Relaxed structures from a DFT study of Al substituting for Ru at the metastable form of the coincidence interface of RuAl(110) with O-terminated α-quartz SiO2(0001)

They can include metastable forms and reference structures, such as a clean host or a free molecule. Learned potentials proposed many of the starting structures, and made any amorphous part.

A periodic cell (Al67O72Ru65Si30), relaxed in r2SCAN with the first 38 atoms held:
234
Lattice="0 8.4365 0 -14.9137 0 0 -0.3775 -0.368 24.6038" pbc="T T T"
Si -12.149 1.539 21.187
Si -7.109 1.477 21.15
Si -4.589 5.694 21.161
Si -9.642 5.775 21.164
Si -2.191 1.655 21.312
Si -14.53 5.957 21.252
O -5.841 2.028 22.003
O -3.254 6.054 22.018
O -13.243 0.809 22.143
O -10.845 1.827 22.109
O -10.687 4.999 22.146
O -5.65 5.104 22.238
O -13.221 6.101 22.187
O -8.434 6.204 22.179
O -8.008 0.705 22.294
O -0.905 1.721 22.322
O -3.345 1.263 22.426
O -0.666 5.483 22.448
Al -5.066 1.272 23.49
Al -14.29 1.354 23.508
Al -2.251 5.518 23.451
Ru -9.938 3.483 23.61
Ru -6.444 3.463 23.625
Al -11.145 5.762 23.739
Ru -9.379 7.643 23.668
Ru -12.75 7.711 23.694
Ru -3.587 7.673 23.72
Al -10.987 1.09 23.755
Al -8.199 1.656 23.828
Ru -0.695 3.489 23.822
Al -8.128 5.328 23.751
Al -14.022 5.457 23.793
Ru -6.732 7.784 23.785
Al -2.129 1.328 23.922
Ru -3.637 3.45 23.909
Al -5.231 5.747 23.873
Ru -0.716 7.587 23.914
Ru -12.616 3.34 23.998
Ru -6.238 1.719 1.113
Ru -12.244 1.821 1.061
Ru -3.237 5.912 1.117
Ru -9.241 5.961 1.142
Ru -9.258 1.731 1.191
Ru -0.241 1.707 1.21
Ru -3.331 1.762 1.196
Al -7.76 3.845 1.173
Ru -12.214 5.932 1.184
Ru -6.295 5.969 1.186
Ru -0.338 6.011 1.151
Al -10.738 8.055 1.162
Al -4.749 8.059 1.205
Al -1.738 3.821 1.301
Al -13.812 3.898 1.331
Al -10.633 3.878 1.319
Al -4.841 3.868 1.258
Al -13.652 8.066 1.267
Al -7.777 8.071 1.263
Al -1.851 8.109 1.286
Al -13.681 1.736 3.336
Al -10.762 1.747 3.316
Al -7.729 1.719 3.304
Al -4.804 1.746 3.321
Al -1.785 1.732 3.318
Ru -9.216 3.827 3.35
Ru -3.281 3.837 3.325
Ru -12.224 3.852 3.346
Ru -6.289 3.857 3.313
Al -10.713 5.947 3.303
Al -13.729 5.961 3.311
Al -7.79 5.974 3.298
Al -4.738 5.95 3.268
Al -1.793 5.96 3.305
Ru -12.209 8.059 3.315
Ru -9.268 8.079 3.311
Ru -6.249 8.058 3.315
Ru -3.29 8.072 3.322
Ru -0.285 8.07 3.334
Ru -0.3 3.84 3.382
Ru -3.287 1.739 5.429
Ru -0.275 1.738 5.443
Al -4.756 3.851 5.403
Ru -12.219 5.949 5.419
Ru -9.248 5.931 5.437
Ru -6.251 5.953 5.371
Ru -3.257 5.96 5.41
Ru -0.314 5.952 5.422
Al -13.713 8.056 5.449
Al -10.747 8.062 5.423
Al -7.762 8.067 5.401
Al -4.743 8.069 5.413
Al -1.784 8.076 5.433
Ru -12.229 1.729 5.476
Ru -9.25 1.743 5.454
Ru -6.254 1.75 5.459
Al -13.688 3.846 5.471
Al -10.761 3.835 5.45
Al -7.735 3.842 5.452
Al -1.806 3.838 5.46
Al -4.752 5.97 7.421
Al -1.8 1.75 7.49
Ru -0.285 3.836 7.538
Al -10.737 5.936 7.529
Al -13.759 5.961 7.462
Al -7.68 5.966 7.459
Ru -9.284 8.03 7.512
Ru -6.205 8.085 7.477
Ru -3.247 8.068 7.549
Al -13.697 1.735 7.628
Al -10.764 1.734 7.593
Al -7.74 1.725 7.551
Al -4.73 1.742 7.608
Ru -9.208 3.836 7.575
Ru -6.23 3.836 7.574
Ru -12.215 3.866 7.637
Ru -3.311 3.854 7.551
Al -1.783 5.96 7.589
Ru -12.227 8.04 7.577
Ru -0.314 8.069 7.56
Al -7.734 8.078 9.351
Al -1.791 3.98 9.493
Al -13.842 3.782 9.648
Ru -7.726 3.959 9.636
Ru -6.081 6.015 9.645
Al -13.734 8.112 9.564
Al -10.841 8.078 9.649
Al -4.693 8.168 9.607
Ru -9.245 1.697 9.689
Al -10.565 3.823 9.69
Al -4.802 3.777 9.709
Ru -12.352 5.913 9.684
Ru -9.131 5.96 9.688
Ru -3.418 5.955 9.691
Al -1.797 7.959 9.67
Ru -6.256 1.705 9.794
Ru -0.436 1.725 9.777
Ru -3.125 1.78 9.818
Ru -0.186 5.962 9.832
Ru -12.254 1.79 9.977
Ru -10.774 5.849 11.463
Ru -9.077 7.909 11.532
Ru -6.781 8.15 11.534
Al -7.768 2.449 11.629
Ru -12.205 3.683 11.62
Al -1.878 5.736 11.701
Al -4.643 1.629 11.816
Al -1.378 2.69 11.833
Al -13.991 1.258 11.867
Al -6.861 5.539 11.905
Al -10.49 1.816 11.964
Al -13.526 6.35 12.09
O -2.191 4.105 12.692
O -4.941 0.166 12.809
O -7.294 4.065 12.799
O -14.418 8.114 12.803
O -10.378 0.328 12.976
O -9.077 2.493 13.002
O -13.518 4.718 12.954
O -14.856 2.459 13.094
O -4.47 2.827 13.067
O -12.019 6.742 13.062
O -1.773 6.764 13.089
O -6.577 6.654 13.274
Si -3.393 3.72 13.802
Si -0.78 7.756 13.827
Si -13.997 3.568 13.991
Si -8.367 3.61 13.951
Si -11.203 7.792 13.971
Si -5.794 7.892 13.99
O -1.63 0.588 14.389
O -4.099 5.015 14.439
O -9.408 4.706 14.482
O -6.864 0.495 14.636
O -12.242 0.274 14.8
O -12.823 2.821 14.847
O -2.628 2.931 14.987
O -14.918 4.381 15.039
O -10.171 7.11 15.023
O -14.988 7.052 15.106
O -7.542 2.997 15.182
O -4.871 7.371 15.204
Si -2.038 1.576 15.611
Si -12.239 1.584 15.736
Si -9.567 5.779 15.7
Si -4.409 5.922 15.737
Si -7.05 1.587 15.806
Si -14.597 5.716 15.899
O -10.73 1.86 16.271
O -13.033 5.81 16.283
O -8.111 5.995 16.362
O -0.71 1.929 16.45
O -3.132 0.966 16.634
O -5.651 1.824 16.567
O -3.044 6.116 16.568
O -5.577 5.286 16.672
O -8.212 1.097 16.805
O -10.57 5.23 16.85
O -13.17 1.275 17.017
O -0.53 5.594 17.256
Si -9.667 1.408 17.428
Si -6.996 5.5 17.436
Si -4.469 1.242 17.5
Si -12.025 5.496 17.507
Si -14.644 1.469 17.638
Si -2.058 5.648 17.744
O -10.102 0.028 18.142
O -4.911 -0.152 18.172
O -7.439 4.116 18.157
O -2.475 4.179 18.241
O -15.191 0.089 18.273
O -12.535 4.186 18.304
O -9.567 2.609 18.504
O -6.88 6.637 18.578
O -12 6.73 18.55
O -4.213 2.303 18.697
O -14.586 2.596 18.794
O -2.106 6.709 18.961
Si -8.503 3.565 19.26
Si -5.926 7.719 19.295
Si -11.05 7.819 19.28
Si -3.428 3.534 19.362
Si -13.546 3.647 19.448
Si -1.13 7.88 19.48
O -6.796 0.479 19.922
O -11.92 0.577 19.912
O -4.43 4.647 19.936
O -9.251 4.824 19.922
O -14.406 4.851 20.095
O -2.072 0.549 20.168
O -7.811 2.752 20.458
O -10.224 7.12 20.473
O -5.101 7.071 20.504
O -12.718 2.946 20.632
O -2.512 3.058 20.614
O -15.023 7.334 20.6

A periodic cell (Al67O72Ru65Si30), relaxed in r2SCAN with the first 38 atoms held:
234
Lattice="0 8.4365 0 -14.9137 0 0 -0.3775 -0.368 24.6038" pbc="T T T"
Si -12.149 1.539 21.187
Si -7.109 1.477 21.15
Si -4.589 5.694 21.161
Si -9.642 5.775 21.164
Si -2.191 1.655 21.312
Si -14.53 5.957 21.252
O -5.841 2.028 22.003
O -3.254 6.054 22.018
O -13.243 0.809 22.143
O -10.845 1.827 22.109
O -10.687 4.999 22.146
O -5.65 5.104 22.238
O -13.221 6.101 22.187
O -8.434 6.204 22.179
O -8.008 0.705 22.294
O -0.905 1.721 22.322
O -3.345 1.263 22.426
O -0.666 5.483 22.448
Al -5.066 1.272 23.49
Al -14.29 1.354 23.508
Al -2.251 5.518 23.451
Ru -9.938 3.483 23.61
Ru -6.444 3.463 23.625
Al -11.145 5.762 23.739
Ru -9.379 7.643 23.668
Ru -12.75 7.711 23.694
Ru -3.587 7.673 23.72
Al -10.987 1.09 23.755
Al -8.199 1.656 23.828
Ru -0.695 3.489 23.822
Al -8.128 5.328 23.751
Al -14.022 5.457 23.793
Ru -6.732 7.784 23.785
Al -2.129 1.328 23.922
Ru -3.637 3.45 23.909
Al -5.231 5.747 23.873
Ru -0.716 7.587 23.914
Ru -12.616 3.34 23.998
Ru -6.24 1.723 1.113
Ru -12.245 1.823 1.062
Ru -3.238 5.918 1.119
Ru -9.241 5.966 1.146
Ru -9.26 1.735 1.192
Ru -0.241 1.708 1.208
Ru -3.334 1.768 1.195
Al -7.763 3.849 1.174
Ru -12.216 5.935 1.185
Ru -6.298 5.974 1.187
Ru -0.341 6.019 1.151
Al -10.738 8.058 1.169
Al -4.755 8.062 1.212
Al -1.737 3.827 1.298
Al -13.817 3.903 1.33
Al -10.635 3.883 1.318
Al -4.842 3.874 1.258
Al -13.644 8.071 1.273
Al -7.781 8.075 1.27
Al -1.858 8.114 1.292
Al -13.682 1.741 3.333
Al -7.73 1.732 3.302
Al -1.786 1.737 3.308
Al -10.763 1.756 3.312
Al -4.815 1.756 3.318
Ru -9.222 3.837 3.348
Ru -3.276 3.846 3.321
Ru -12.234 3.86 3.342
Ru -6.291 3.869 3.306
Al -13.731 5.971 3.31
Al -10.718 5.955 3.305
Al -7.788 5.98 3.311
Al -4.744 5.957 3.275
Al -1.801 5.973 3.314
Ru -12.201 8.067 3.33
Ru -9.269 8.087 3.331
Ru -6.26 8.064 3.335
Ru -3.305 8.082 3.331
Ru -0.284 8.076 3.329
Ru -0.305 3.852 3.384
Ru -3.288 1.748 5.411
Ru -0.282 1.756 5.432
Al -10.787 3.854 5.431
Al -7.738 3.862 5.437
Al -4.753 3.866 5.377
Ru -9.258 5.949 5.441
Ru -12.229 5.975 5.424
Ru -6.247 5.968 5.398
Ru -3.271 5.982 5.423
Ru -0.314 5.961 5.426
Al -7.779 8.081 5.443
Al -1.777 8.086 5.413
Ru -12.227 1.734 5.466
Ru -9.254 1.762 5.452
Ru -6.267 1.764 5.453
Al -13.691 3.858 5.479
Al -1.809 3.859 5.471
Al -13.72 8.073 5.452
Al -10.716 8.075 5.487
Al -4.778 8.089 5.456
Al -7.715 5.98 7.441
Al -1.798 1.78 7.474
Ru -9.255 3.841 7.537
Ru -6.215 3.846 7.534
Ru -3.335 3.879 7.546
Al -13.763 5.972 7.48
Al -10.762 5.968 7.521
Al -4.742 6.015 7.488
Ru -3.229 8.087 7.525
Al -13.73 1.746 7.587
Al -10.764 1.732 7.58
Al -7.755 1.734 7.553
Al -4.732 1.747 7.572
Ru -12.22 3.863 7.647
Ru -0.285 3.858 7.563
Al -1.789 5.966 7.599
Ru -12.236 8.061 7.589
Ru -6.273 8.105 7.555
Ru -0.328 8.075 7.552
Ru -9.241 8.061 7.655
Ru -7.737 3.993 9.527
Al -1.812 4.005 9.503
Al -13.769 8.103 9.546
Al -4.702 8.228 9.475
Ru -9.169 6.001 9.631
Ru -6.218 6.03 9.629
Ru -9.274 1.688 9.73
Al -13.805 3.762 9.716
Al -10.569 3.821 9.688
Al -4.767 3.848 9.7
Ru -12.371 5.899 9.697
Al -1.79 7.983 9.682
Al -10.902 8.063 9.725
Ru -0.452 1.744 9.782
Ru -6.258 1.813 9.767
Ru -3.128 1.804 9.766
Ru -3.401 6.025 9.814
Al -7.642 8.135 9.753
Ru -12.262 1.746 9.879
Ru -0.21 5.951 9.861
Ru -10.737 5.861 11.486
Al -7.727 2.617 11.593
Ru -9.327 7.89 11.622
Al -4.701 1.599 11.735
Ru -11.987 3.771 11.731
Al -4.897 6.734 11.652
Al -13.941 1.231 11.835
Al -1.292 2.724 11.839
Al -1.941 5.737 11.768
Al -7.584 5.958 11.823
Ru -10.645 1.832 11.863
Al -13.529 6.359 12.096
O -4.716 -0.021 12.662
O -2.185 4.043 12.731
O -7.534 4.351 12.686
O -14.409 8.109 12.795
O -8.786 2.336 13.039
O -13.486 4.724 12.976
O -6.277 6.633 13.009
O -12.035 6.794 13.049
O -14.775 2.459 13.072
O -4.442 2.676 13.093
O -10.275 0.339 13.211
O -1.726 6.719 13.183
Si -3.403 3.637 13.81
Si -8.322 3.615 13.918
Si -0.735 7.753 13.861
Si -5.706 7.904 13.879
Si -13.972 3.577 14.008
Si -11.219 7.76 14.047
O -6.749 0.562 14.426
O -1.586 0.596 14.4
O -4.124 4.96 14.397
O -9.472 4.517 14.593
O -12.8 2.805 14.837
O -12.275 0.224 14.878
O -2.652 2.908 15.042
O -7.31 3.086 15.07
O -14.903 4.381 15.052
O -10.25 6.97 15.085
O -14.918 7.072 15.137
O -4.873 7.343 15.139
Si -2.014 1.561 15.635
Si -6.972 1.617 15.661
Si -9.594 5.661 15.745
Si -4.401 5.895 15.693
Si -12.231 1.576 15.751
Si -14.565 5.715 15.916
O -10.719 1.852 16.26
O -13 5.771 16.305
O -8.109 5.935 16.331
O -5.602 1.741 16.493
O -0.687 1.942 16.461
O -3.024 6.092 16.506
O -8.195 1.123 16.596
O -3.084 0.913 16.659
O -5.558 5.298 16.659
O -10.544 5.155 16.952
O -13.15 1.323 17.054
O -0.519 5.599 17.259
Si -9.602 1.404 17.356
Si -6.98 5.503 17.42
Si -4.442 1.218 17.486
Si -12.008 5.487 17.55
Si -14.632 1.478 17.656
Si -2.057 5.654 17.717
O -10.017 0.04 18.126
O -4.885 -0.158 18.187
O -7.381 4.133 18.186
O -2.477 4.193 18.233
O -15.179 0.091 18.273
O -9.467 2.597 18.435
O -12.541 4.2 18.361
O -6.887 6.673 18.531
O -11.967 6.771 18.532
O -4.22 2.322 18.651
O -14.602 2.594 18.822
O -2.123 6.731 18.92
Si -3.432 3.537 19.346
Si -8.472 3.571 19.256
Si -5.928 7.723 19.288
Si -10.997 7.848 19.258
Si -13.563 3.644 19.477
Si -1.135 7.881 19.468
O -6.794 0.489 19.912
O -11.871 0.605 19.897
O -4.429 4.648 19.933
O -9.253 4.811 19.922
O -14.433 4.845 20.106
O -2.073 0.546 20.168
O -7.813 2.755 20.47
O -10.199 7.125 20.458
O -5.124 7.061 20.503
O -2.521 3.048 20.597
O -15.033 7.324 20.589
O -12.738 2.947 20.662

A periodic cell (Al67O72Ru65Si30), relaxed in r2SCAN with the first 38 atoms held:
234
Lattice="0 8.4365 0 -14.9137 0 0 -0.3775 -0.368 24.6038" pbc="T T T"
Si -12.149 1.539 21.187
Si -7.109 1.477 21.15
Si -4.589 5.694 21.161
Si -9.642 5.775 21.164
Si -2.191 1.655 21.312
Si -14.53 5.957 21.252
O -5.841 2.028 22.003
O -3.254 6.054 22.018
O -13.243 0.809 22.143
O -10.845 1.827 22.109
O -10.687 4.999 22.146
O -5.65 5.104 22.238
O -13.221 6.101 22.187
O -8.434 6.204 22.179
O -8.008 0.705 22.294
O -0.905 1.721 22.322
O -3.345 1.263 22.426
O -0.666 5.483 22.448
Al -5.066 1.272 23.49
Al -14.29 1.354 23.508
Al -2.251 5.518 23.451
Ru -9.938 3.483 23.61
Ru -6.444 3.463 23.625
Al -11.145 5.762 23.739
Ru -9.379 7.643 23.668
Ru -12.75 7.711 23.694
Ru -3.587 7.673 23.72
Al -10.987 1.09 23.755
Al -8.199 1.656 23.828
Ru -0.695 3.489 23.822
Al -8.128 5.328 23.751
Al -14.022 5.457 23.793
Ru -6.732 7.784 23.785
Al -2.129 1.328 23.922
Ru -3.637 3.45 23.909
Al -5.231 5.747 23.873
Ru -0.716 7.587 23.914
Ru -12.616 3.34 23.998
Ru -6.241 1.72 1.113
Ru -12.246 1.82 1.06
Ru -3.241 5.911 1.122
Ru -9.242 5.962 1.145
Ru -9.259 1.732 1.188
Ru -0.246 1.707 1.207
Ru -3.336 1.764 1.192
Al -7.762 3.846 1.171
Ru -12.218 5.93 1.186
Ru -6.299 5.968 1.189
Ru -0.342 6.01 1.152
Al -10.74 8.054 1.16
Al -4.754 8.058 1.206
Al -1.743 3.822 1.302
Al -13.817 3.898 1.33
Al -10.634 3.879 1.318
Al -4.845 3.869 1.262
Al -13.655 8.065 1.264
Al -7.779 8.071 1.262
Al -1.856 8.108 1.282
Al -13.691 1.733 3.32
Al -10.76 1.749 3.3
Al -7.734 1.722 3.297
Al -4.806 1.748 3.316
Al -1.799 1.732 3.305
Ru -9.215 3.834 3.349
Ru -3.289 3.842 3.332
Ru -12.231 3.855 3.342
Ru -6.298 3.861 3.32
Al -10.716 5.947 3.31
Al -13.735 5.962 3.318
Al -7.797 5.978 3.314
Al -4.754 5.951 3.283
Al -1.794 5.959 3.317
Ru -12.211 8.058 3.308
Ru -9.272 8.078 3.308
Ru -6.257 8.059 3.317
Ru -3.296 8.068 3.318
Ru -0.294 8.066 3.327
Ru -0.308 3.841 3.382
Ru -12.234 1.724 5.428
Ru -3.293 1.744 5.428
Ru -0.3 1.737 5.42
Ru -9.254 1.75 5.436
Ru -6.257 1.755 5.446
Al -10.76 3.839 5.438
Al -4.777 3.857 5.415
Ru -12.224 5.947 5.433
Ru -0.31 5.949 5.441
Ru -6.276 5.957 5.402
Ru -3.269 5.958 5.417
Al -13.728 8.052 5.43
Al -10.746 8.062 5.419
Al -7.775 8.071 5.402
Al -4.749 8.069 5.404
Al -1.795 8.07 5.422
Al -13.699 3.845 5.469
Al -7.753 3.849 5.472
Al -1.81 3.844 5.471
Ru -9.265 5.94 5.467
Al -4.761 5.971 7.438
Al -13.752 1.722 7.528
Al -10.767 1.73 7.541
Al -7.729 1.742 7.51
Al -1.801 1.751 7.498
Ru -0.287 3.84 7.548
Al -13.726 5.94 7.528
Al -7.75 5.978 7.53
Ru -0.336 8.047 7.541
Ru -12.249 8.053 7.528
Ru -9.291 8.071 7.522
Ru -6.211 8.084 7.464
Ru -3.256 8.078 7.538
Al -4.751 1.754 7.595
Ru -12.209 3.819 7.598
Ru -9.24 3.842 7.601
Ru -3.33 3.849 7.551
Ru -6.266 3.86 7.608
Al -10.757 5.949 7.6
Al -1.804 5.95 7.596
Al -7.702 8.078 9.33
Al -1.808 3.957 9.493
Al -13.761 8.065 9.539
Ru -6.118 6.019 9.643
Al -10.885 8.061 9.631
Al -4.705 8.172 9.591
Ru -12.283 1.7 9.73
Ru -9.246 1.729 9.651
Al -13.767 3.792 9.677
Al -10.659 3.844 9.708
Al -4.807 3.802 9.727
Ru -7.782 3.987 9.669
Ru -12.326 5.933 9.735
Ru -3.434 5.968 9.69
Al -1.805 7.982 9.667
Ru -6.283 1.748 9.782
Ru -0.389 1.729 9.766
Ru -3.147 1.782 9.815
Ru -0.251 5.935 9.806
Ru -9.2 6.053 9.863
Ru -6.829 -0.067 11.542
Ru -9.058 7.973 11.528
Ru -10.733 1.673 11.702
Al -7.843 2.479 11.698
Ru -12.156 3.567 11.672
Al -1.887 5.717 11.697
Al -10.886 5.798 11.709
Al -4.608 1.629 11.823
Al -1.375 2.659 11.823
Al -13.874 1.31 11.867
Al -7.119 5.687 11.897
Al -13.539 6.316 12.006
O -2.198 4.088 12.676
O -4.96 0.14 12.764
O -7.35 4.159 12.785
O -14.342 8.097 12.765
O -10.241 0.22 13.036
O -13.518 4.726 12.954
O -11.866 6.66 13.04
O -8.979 2.422 13.113
O -14.873 2.451 13.09
O -4.476 2.805 13.089
O -1.703 6.747 13.076
O -6.697 6.75 13.279
Si -3.387 3.705 13.8
Si -0.708 7.748 13.803
Si -14.011 3.568 13.975
Si -8.342 3.616 13.982
Si -11.153 7.755 14.021
Si -5.818 7.915 13.983
O -1.579 0.565 14.376
O -4.082 5.002 14.44
O -9.422 4.694 14.512
O -6.802 0.579 14.651
O -12.228 0.262 14.759
O -12.829 2.81 14.819
O -2.607 2.906 14.967
O -14.914 4.375 15.045
O -14.913 7.051 15.083
O -10.184 7.087 15.128
O -7.454 3.098 15.225
O -4.878 7.356 15.168
Si -2.016 1.552 15.593
Si -12.231 1.577 15.703
Si -4.398 5.923 15.726
Si -7.011 1.659 15.821
Si -9.551 5.742 15.752
Si -14.567 5.712 15.893
O -10.729 1.848 16.256
O -13 5.778 16.283
O -0.701 1.92 16.446
O -8.089 5.972 16.383
O -3.027 6.129 16.549
O -3.118 0.944 16.611
O -5.624 1.861 16.613
O -5.546 5.29 16.687
O -8.198 1.147 16.784
O -10.541 5.188 16.907
O -13.162 1.26 16.984
O -0.513 5.621 17.245
Si -9.656 1.425 17.413
Si -4.434 1.243 17.506
Si -12.006 5.488 17.526
Si -6.965 5.491 17.451
Si -14.626 1.464 17.625
Si -2.043 5.666 17.729
O -10.072 0.047 18.149
O -4.887 -0.149 18.177
O -7.404 4.113 18.186
O -2.453 4.2 18.243
O -15.169 0.09 18.276
O -12.523 4.193 18.336
O -9.565 2.632 18.485
O -11.984 6.75 18.535
O -6.862 6.642 18.581
O -4.149 2.292 18.705
O -14.568 2.594 18.778
O -2.1 6.726 18.947
Si -8.498 3.568 19.262
Si -5.91 7.726 19.294
Si -11.033 7.832 19.274
Si -3.399 3.545 19.365
Si -13.548 3.646 19.457
Si -1.12 7.887 19.476
O -6.782 0.487 19.92
O -11.911 0.587 19.906
O -4.418 4.645 19.938
O -9.245 4.828 19.922
O -14.417 4.847 20.098
O -2.064 0.554 20.165
O -7.832 2.743 20.467
O -10.223 7.122 20.473
O -5.096 7.074 20.51
O -12.731 2.946 20.649
O -2.49 3.069 20.624
O -15.022 7.334 20.601

A periodic cell (Al67O72Ru65Si30), relaxed in r2SCAN with the first 38 atoms held:
234
Lattice="0 8.4365 0 -14.9137 0 0 -0.3775 -0.368 24.6038" pbc="T T T"
Si -12.149 1.539 21.187
Si -7.109 1.477 21.15
Si -4.589 5.694 21.161
Si -9.642 5.775 21.164
Si -2.191 1.655 21.312
Si -14.53 5.957 21.252
O -5.841 2.028 22.003
O -3.254 6.054 22.018
O -13.243 0.809 22.143
O -10.845 1.827 22.109
O -10.687 4.999 22.146
O -5.65 5.104 22.238
O -13.221 6.101 22.187
O -8.434 6.204 22.179
O -8.008 0.705 22.294
O -0.905 1.721 22.322
O -3.345 1.263 22.426
O -0.666 5.483 22.448
Al -5.066 1.272 23.49
Al -14.29 1.354 23.508
Al -2.251 5.518 23.451
Ru -9.938 3.483 23.61
Ru -6.444 3.463 23.625
Al -11.145 5.762 23.739
Ru -9.379 7.643 23.668
Ru -12.75 7.711 23.694
Ru -3.587 7.673 23.72
Al -10.987 1.09 23.755
Al -8.199 1.656 23.828
Ru -0.695 3.489 23.822
Al -8.128 5.328 23.751
Al -14.022 5.457 23.793
Ru -6.732 7.784 23.785
Al -2.129 1.328 23.922
Ru -3.637 3.45 23.909
Al -5.231 5.747 23.873
Ru -0.716 7.587 23.914
Ru -12.616 3.34 23.998
Ru -6.241 1.717 1.112
Ru -12.25 1.818 1.058
Ru -3.241 5.912 1.12
Ru -9.247 5.962 1.143
Ru -9.264 1.729 1.188
Ru -0.248 1.706 1.208
Ru -3.337 1.76 1.194
Al -7.765 3.846 1.168
Ru -12.221 5.929 1.183
Ru -6.298 5.968 1.186
Ru -0.346 6.008 1.151
Al -10.746 8.053 1.158
Al -4.754 8.056 1.206
Al -1.747 3.819 1.304
Al -13.818 3.896 1.333
Al -10.639 3.878 1.317
Al -4.845 3.867 1.26
Al -13.661 8.064 1.267
Al -7.78 8.069 1.261
Al -1.856 8.107 1.287
Al -13.697 1.733 3.325
Al -10.775 1.745 3.297
Al -7.734 1.719 3.286
Al -4.812 1.745 3.315
Al -1.802 1.73 3.309
Ru -3.294 3.836 3.335
Ru -12.233 3.854 3.35
Ru -6.3 3.857 3.317
Al -10.724 5.948 3.297
Al -4.748 5.947 3.269
Al -13.744 5.96 3.31
Al -7.795 5.972 3.292
Al -1.806 5.957 3.316
Ru -12.219 8.057 3.309
Ru -9.277 8.077 3.302
Ru -6.258 8.055 3.315
Ru -3.302 8.067 3.324
Ru -0.301 8.065 3.337
Ru -9.226 3.828 3.351
Ru -0.313 3.839 3.382
Ru -12.245 1.724 5.441
Ru -9.261 1.734 5.409
Ru -6.27 1.731 5.435
Ru -3.304 1.738 5.428
Ru -0.305 1.73 5.427
Al -4.787 3.843 5.423
Ru -12.234 5.945 5.415
Ru -9.26 5.943 5.421
Ru -3.285 5.95 5.427
Ru -0.327 5.948 5.43
Ru -6.266 5.959 5.37
Al -13.728 8.051 5.444
Al -10.757 8.057 5.421
Al -7.785 8.062 5.403
Al -4.754 8.063 5.421
Al -1.812 8.063 5.44
Al -13.713 3.84 5.471
Al -10.765 3.834 5.47
Al -7.754 3.839 5.455
Al -1.813 3.838 5.47
Al -10.781 1.739 7.525
Al -7.763 1.743 7.514
Al -1.814 1.74 7.489
Ru -6.25 3.835 7.539
Ru -3.316 3.848 7.549
Al -10.755 5.928 7.526
Al -7.718 5.949 7.464
Al -13.76 5.953 7.477
Al -4.791 5.957 7.472
Ru -9.295 8.045 7.51
Ru -6.24 8.079 7.462
Al -13.755 1.719 7.558
Al -4.759 1.741 7.605
Ru -12.262 3.839 7.626
Ru -9.253 3.842 7.559
Ru -0.3 3.835 7.559
Al -1.81 5.953 7.602
Ru -12.24 8.043 7.562
Ru -3.283 8.062 7.563
Ru -0.342 8.052 7.551
Al -7.74 8.089 9.386
Al -7.714 3.878 9.546
Al -1.817 3.964 9.504
Al -13.766 8.076 9.537
Ru -9.322 1.668 9.644
Al -10.625 3.812 9.645
Al -4.784 8.147 9.616
Al -13.797 3.748 9.713
Al -4.816 3.81 9.666
Ru -12.331 5.898 9.709
Ru -9.197 5.978 9.67
Ru -6.202 5.996 9.68
Ru -3.417 5.959 9.716
Al -10.852 8.028 9.684
Al -1.811 7.954 9.671
Ru -12.28 1.705 9.804
Ru -6.306 1.749 9.77
Ru -0.446 1.719 9.786
Ru -3.153 1.764 9.782
Ru -0.202 5.934 9.821
Ru -10.702 5.845 11.51
Al -7.901 1.998 11.645
Ru -9.124 7.988 11.588
Ru -6.75 8.115 11.603
Ru -12.022 3.737 11.691
Al -1.844 5.739 11.703
Al -13.88 1.255 11.846
Ru -10.766 1.742 11.788
Al -4.704 1.709 11.766
Al -1.263 2.721 11.85
Al -6.519 5.511 12.004
Al -13.489 6.361 12.084
O -2.122 4.107 12.704
O -4.931 0.278 12.822
O -14.366 8.109 12.783
O -7.237 4.217 12.851
O -4.458 2.927 12.986
O -13.484 4.731 12.959
O -10.277 0.274 13.099
O -8.897 2.412 13.061
O -14.762 2.457 13.085
O -11.991 6.749 13.066
O -1.728 6.774 13.084
O -6.429 6.717 13.303
Si -3.361 3.739 13.781
Si -0.726 7.76 13.819
Si -8.263 3.619 13.925
Si -13.949 3.585 14.002
Si -11.195 7.759 14.035
Si -5.699 7.97 14.037
O -1.572 0.592 14.388
O -4.044 5.044 14.429
O -9.395 4.638 14.484
O -6.804 0.518 14.689
O -12.237 0.267 14.829
O -12.772 2.836 14.846
O -2.644 2.899 14.96
O -14.89 4.377 15.046
O -14.938 7.048 15.096
O -10.206 7.034 15.091
O -7.436 3.059 15.202
O -4.748 7.424 15.214
Si -2.013 1.572 15.606
Si -12.207 1.594 15.743
Si -9.555 5.694 15.707
Si -4.353 5.947 15.735
Si -7.002 1.642 15.831
Si -14.556 5.716 15.901
O -10.702 1.852 16.283
O -12.989 5.795 16.276
O -0.691 1.953 16.445
O -8.099 5.956 16.354
O -3.089 0.961 16.648
O -5.599 1.847 16.598
O -2.989 6.102 16.569
O -5.543 5.328 16.653
O -8.172 1.144 16.819
O -10.54 5.149 16.878
O -13.152 1.309 17.022
O -0.483 5.601 17.264
Si -9.632 1.427 17.438
Si -6.967 5.504 17.424
Si -4.424 1.244 17.518
Si -11.99 5.479 17.511
Si -14.63 1.486 17.635
Si -2.011 5.646 17.754
O -4.875 -0.147 18.189
O -10.053 0.051 18.171
O -7.387 4.126 18.177
O -15.174 0.101 18.268
O -12.532 4.193 18.324
O -2.431 4.182 18.26
O -9.546 2.639 18.502
O -11.955 6.74 18.523
O -6.865 6.658 18.551
O -4.162 2.3 18.716
O -14.587 2.603 18.8
O -2.077 6.715 18.962
Si -8.476 3.582 19.261
Si -5.916 7.727 19.291
Si -11.027 7.831 19.278
Si -3.398 3.544 19.374
Si -13.547 3.65 19.457
Si -1.109 7.893 19.478
O -6.788 0.486 19.918
O -11.915 0.58 19.908
O -4.413 4.654 19.932
O -9.229 4.84 19.92
O -14.414 4.852 20.098
O -2.061 0.557 20.162
O -7.809 2.757 20.467
O -10.228 7.124 20.485
O -5.11 7.068 20.509
O -12.725 2.948 20.643
O -2.497 3.072 20.637
O -15.009 7.341 20.602
